Relaxed crystal structures

Sm12Sc14Pt7 (Fm-3), relaxed in r2SCAN:
{"group": "Fm-3", "cell": {"a": 18.718}, "sites": [["Pt", "4a", 0, 0, 0], ["Pt", "4b", 0.5, 0.5, 0.5], ["Sc", "8c", 0.25, 0.25, 0.25], ["Sc", "24e", 0.288, 0, 0], ["Sc", "32f", 0.4133, 0.4133, 0.4133], ["Sc", "48h", 0, 0.1404, 0.0851], ["Pt", "48h", 0, 0.2871, 0.1388], ["Sm", "96i", 0.1539, 0.2441, 0.0897]]}

Sm4Sc22Au7 (R-3), relaxed in r2SCAN:
{"group": "R-3", "cell": {"a": 13.03, "c": 31.536}, "sites": [["Au", "3a", 0, 0, 0], ["Au", "3b", 0, 0, 0.5], ["Sm", "6c", 0, 0, 0.2488], ["Sc", "6c", 0, 0, 0.4066], ["Sc", "18f", 0.4482, 0.9075, 0.1356], ["Sc", "18f", 0.1519, 0.0205, 0.0778], ["Sc", "18f", 0.0327, 0.7888, 0.0161], ["Au", "18f", 0.2913, 0.0007, 0.1416], ["Au", "18f", 0.0887, 0.6125, 0.0387], ["Sc", "18f", 0.6175, 0.8148, 0.0928], ["Sc", "18f", 0.0281, 0.8686, 0.1627], ["Sc", "18f", 0.4289, 0.0596, 0.0565], ["Sc", "18f", 0.6987, 0.1825, 0.0025], ["Sm", "18f", 0.8805, 0.6099, 0.1033]]}
